Crystal record: CdScBi (P4/nmm)

CdScBi was built from MgHfBi (P4/nmm; itself a constructed crystal) by replacing Hf by Sc, then replacing Mg by Cd.

Method
VASP relaxed the cell in r2SCAN, with PBE PAW potentials (Sc_sv, Cd, Bi_d), a 450 eV cutoff, Gaussian smearing of 0.1 eV. That geometry also served for the hybrid HSE06 (VASP). A copy was also relaxed with PBEsol (VASP) and the machine-learned potential MACE-MPA-0.

Computing times, on virtual CPUs of a shared Intel Xeon server
Method | k-points | One run
r2SCAN (VASP) | 9×9×6 | not given
r2SCAN (GPAW) | 9×9×6 | 2.4 min on 8 CPUs
PBEsol (VASP) | 9×9×6 | not given
SCAN (VASP) | 9×9×6 | not given
HSE06 (VASP) | 8×8×6 | not given
MACE-MPA-0 | n/a | under 1 s on 1 CPU
One run is the wall time to compute the 6-atom cell from scratch, at fixed geometry with those k-points, plus any analysis of its bands, orbitals and charges, which differs between methods. HSE06 (VASP) takes its exact exchange from every second k-point along each axis.

HSE06 tends to make a metal's bands too wide and its moments too large, so a GGA is often nearer to measurement. The density of states is a broadened average over interpolated bands, and can be 20% or more from the value at the Fermi level itself.

Structure
The crystal is tetragonal (P4/nmm). Its primitive cell in extended XYZ format, in Å:
6
Lattice="4.7942 0 0 0 4.7942 0 0 0 6.9128" pbc="T T T"
Cd 2.397 0 2.018
Cd 0 2.397 4.895
Sc 0 0 0
Sc 2.397 2.397 0
Bi 2.397 0 4.997
Bi 0 2.397 1.916

Properties
Property | Method and value
Formation energy (eV/atom) | r2SCAN gives −0.425, PBEsol gives −0.377, MACE-MPA-0 gives −0.335
Volume per atom (Å³) | r2SCAN gives 26.48, PBEsol gives 25.39, MACE-MPA-0 gives 26.34
Bulk modulus (GPa) | MACE-MPA-0 gives 42
Density of states at E_F (states/eV per atom) | r2SCAN gives 0.41, HSE06 gives 0.21, PBEsol gives 0.58
Highest phonon at Γ (cm⁻¹) | MACE-MPA-0 gives 184

It has no band gap in r2SCAN, and the states at the Fermi level are mainly Sc d. It has none in HSE06 either. VdW-DF2 in the program VASP disagrees on the volume per atom, giving 29.72 Å³.

Stability
At 0 K, vdW-DF2 in the program VASP finds no imaginary vibration at the zone centre.